Relaxed crystal structures

Li2IBr (Pna21), relaxed in r2SCAN+rVV10:
{"group": "Pna2_1", "cell": {"a": 7.491, "b": 8.615, "c": 6.971}, "sites": [["Br", "4a", 0.0792, 0.1262, 0], ["I", "4a", 0.409, 0.1244, 0.5012], ["Li", "4a", 0.4027, 0.138, 0.8972], ["Li", "4a", 0.0672, 0.1113, 0.3609]]}

NaLiI2 (Pna21), relaxed in r2SCAN+rVV10:
{"group": "Pna2_1", "cell": {"a": 8.153, "b": 9.702, "c": 7.516}, "sites": [["Li", "4a", 0.078, 0.1269, 0], ["Na", "4a", 0.4124, 0.1204, 0.4908], ["I", "4a", 0.4031, 0.1426, 0.8975], ["I", "4a", 0.0596, 0.1094, 0.3647]]}

NaLi3I4 (Pmn21), relaxed in r2SCAN+rVV10:
{"group": "Pmn2_1", "cell": {"a": 9.288, "b": 8.003, "c": 7.448}, "sites": [["Na", "2a", 0, 0.836, 0], ["Li", "2a", 0, 0.1761, 0.5041], ["Li", "4b", 0.2524, 0.3353, 0.0012], ["I", "2a", 0, 0.8413, 0.4102], ["I", "2a", 0, 0.1956, 0.873], ["I", "4b", 0.2338, 0.3438, 0.3704]]}

NaLi3I4 (Pmn21), relaxed in r2SCAN:
{"group": "Pmn2_1", "cell": {"a": 9.369, "b": 8.077, "c": 7.518}, "sites": [["Na", "2a", 0, 0.8357, 0], ["Li", "2a", 0, 0.1764, 0.5041], ["Li", "4b", 0.2522, 0.3356, 0.0014], ["I", "2a", 0, 0.8412, 0.4102], ["I", "2a", 0, 0.1951, 0.8729], ["I", "4b", 0.2339, 0.3438, 0.3704]]}

Li2ZnI4 (Pmn21), relaxed in r2SCAN+rVV10:
{"group": "Pmn2_1", "cell": {"a": 8.863, "b": 7.532, "c": 7.157}, "sites": [["Zn", "2a", 0, 0.8272, 0], ["Li", "4b", 0.2472, 0.3243, -0.0001], ["I", "2a", 0, 0.8407, 0.3654], ["I", "2a", 0, 0.1494, 0.8616], ["I", "4b", 0.2521, 0.327, 0.3849]]}

Li2MgI4 (Pmn21), relaxed in r2SCAN+rVV10:
{"group": "Pmn2_1", "cell": {"a": 8.949, "b": 7.674, "c": 7.25}, "sites": [["Mg", "2a", 0, 0.8316, 0], ["Li", "4b", 0.2488, 0.331, 0.0003], ["I", "2a", 0, 0.8395, 0.378], ["I", "2a", 0, 0.1641, 0.8636], ["I", "4b", 0.2443, 0.3283, 0.3811]]}

NaLi3I4 (P21), relaxed in r2SCAN+rVV10:
{"group": "P2_1", "cell": {"a": 9.338, "b": 7.336, "c": 8.06, "beta": 90.07}, "sites": [["Na", "2a", 0.133, 0.495, 0.4067], ["Li", "2a", 0.3838, 0.5035, 0.9162], ["Li", "2a", 0.1327, 0.0045, 0.0753], ["Li", "2a", 0.3781, 0.0047, 0.5869], ["I", "2a", 0.1399, 0.9128, 0.4066], ["I", "2a", 0.3766, 0.8807, 0.9116], ["I", "2a", 0.1274, 0.3791, 0.0464], ["I", "2a", 0.3961, 0.3781, 0.5959]]}

NaLi4I5 (Cmc21), relaxed in r2SCAN+rVV10:
{"group": "Cmc2_1", "cell": {"a": 23.304, "b": 7.95, "c": 7.341}, "sites": [["Na", "4a", 0, 0.324, 0], ["Li", "8b", 0.2051, 0.3332, 0.0105], ["Li", "8b", 0.3948, 0.3354, 0.011], ["I", "4a", 0, 0.301, 0.4175], ["I", "8b", 0.1998, 0.3392, 0.3863], ["I", "8b", 0.3888, 0.3402, 0.385]]}

NaLi3I4 (Pca21), relaxed in r2SCAN+rVV10:
{"group": "Pca2_1", "cell": {"a": 8.02, "b": 18.718, "c": 7.35}, "sites": [["Na", "4a", 0.0738, 0.189, 0], ["Li", "4a", 0.5848, 0.0623, 0.0115], ["Li", "4a", 0.586, 0.3216, 0.0137], ["Li", "4a", 0.0833, 0.4439, 0.0128], ["I", "4a", 0.0541, 0.1919, 0.4179], ["I", "4a", 0.5956, 0.0516, 0.3834], ["I", "4a", 0.5918, 0.3275, 0.3878], ["I", "4a", 0.0908, 0.4382, 0.3888]]}

KLi6I7 (Cmc21), relaxed in r2SCAN+rVV10:
{"group": "Cmc2_1", "cell": {"a": 34.017, "b": 7.836, "c": 7.298}, "sites": [["K", "4a", 0, 0.2928, 0], ["Li", "8b", 0.0814, 0.8336, 0.0352], ["Li", "8b", 0.1541, 0.3334, 0.0378], ["Li", "8b", 0.2146, 0.8323, 0.0351], ["I", "4a", 0, 0.2593, 0.4828], ["I", "8b", 0.0907, 0.8412, 0.4079], ["I", "8b", 0.1482, 0.3369, 0.4133], ["I", "8b", 0.2192, 0.8357, 0.4124]]}

NaLi3I4 (Pmn21), relaxed in r2SCAN+rVV10:
{"group": "Pmn2_1", "cell": {"a": 4.615, "b": 16.476, "c": 7.228}, "sites": [["Na", "2a", 0, 0.0518, 0], ["Li", "2a", 0, 0.2245, 0.5209], ["Li", "2a", 0, 0.6934, 0.5217], ["Li", "2a", 0, 0.5408, 0.0206], ["I", "2a", 0, 0.0625, 0.4275], ["I", "2a", 0, 0.2311, 0.9021], ["I", "2a", 0, 0.6995, 0.902], ["I", "2a", 0, 0.5351, 0.4017]]}

NaLi4I5 (Cmc21), relaxed in r2SCAN+rVV10:
{"group": "Cmc2_1", "cell": {"a": 4.59, "b": 40.729, "c": 7.257}, "sites": [["Na", "4a", 0, 0.2291, 0], ["Li", "4a", 0, 0.1591, 0.5205], ["Li", "4a", 0, 0.626, 0.0207], ["Li", "4a", 0, 0.5638, 0.5189], ["Li", "4a", 0, 0.0313, 0.0193], ["I", "4a", 0, 0.2245, 0.4243], ["I", "4a", 0, 0.1568, 0.9003], ["I", "4a", 0, 0.628, 0.3999], ["I", "4a", 0, 0.5621, 0.8988], ["I", "4a", 0, 0.0328, 0.399]]}

NaLi3I4 (Pca21), relaxed in r2SCAN+rVV10:
{"group": "Pca2_1", "cell": {"a": 7.885, "b": 19.213, "c": 7.241}, "sites": [["Na", "4a", 0.5692, 0.0718, 0], ["Li", "4a", 0.0842, 0.2063, 0.0224], ["Li", "4a", 0.5837, 0.3264, 0.0241], ["Li", "4a", 0.083, 0.4402, 0.023], ["I", "4a", 0.5486, 0.0772, 0.4294], ["I", "4a", 0.0864, 0.211, 0.4018], ["I", "4a", 0.5859, 0.3232, 0.4033], ["I", "4a", 0.0855, 0.4427, 0.4031]]}

NaLi3I4 (Pca21), relaxed in r2SCAN:
{"group": "Pca2_1", "cell": {"a": 7.983, "b": 19.226, "c": 7.361}, "sites": [["Na", "4a", 0.572, 0.0721, 0], ["Li", "4a", 0.0852, 0.2057, 0.0162], ["Li", "4a", 0.5837, 0.3256, 0.0166], ["Li", "4a", 0.0832, 0.4401, 0.0157], ["I", "4a", 0.5503, 0.0768, 0.422], ["I", "4a", 0.0881, 0.2101, 0.3923], ["I", "4a", 0.5869, 0.3224, 0.394], ["I", "4a", 0.0863, 0.4424, 0.3939]]}

NaLi3I4 (R-3m), relaxed in r2SCAN+rVV10:
{"group": "R-3m", "cell": {"a": 4.286, "c": 42.322}, "sites": [["Na", "3a", 0, 0, 0], ["Li", "3b", 0, 0, 0.5], ["Li", "6c", 0, 0, 0.2475], ["I", "6c", 0, 0, 0.1263], ["I", "6c", 0, 0, 0.3794]]}

NaLi3I4 (P3m1), relaxed in r2SCAN+rVV10:
{"group": "P3m1", "cell": {"a": 4.526, "c": 14.792}, "sites": [["Na", "1a", 0, 0, 0.1153], ["Li", "1b", "1/3", "2/3", 0.3385], ["Li", "1c", "2/3", "1/3", 0.5855], ["Li", "1b", "1/3", "2/3", 0.8326], ["I", "1b", "1/3", "2/3", 0.0157], ["I", "1c", "2/3", "1/3", 0.268], ["I", "1b", "1/3", "2/3", 0.521], ["I", "1c", "2/3", "1/3", 0.7686]]}
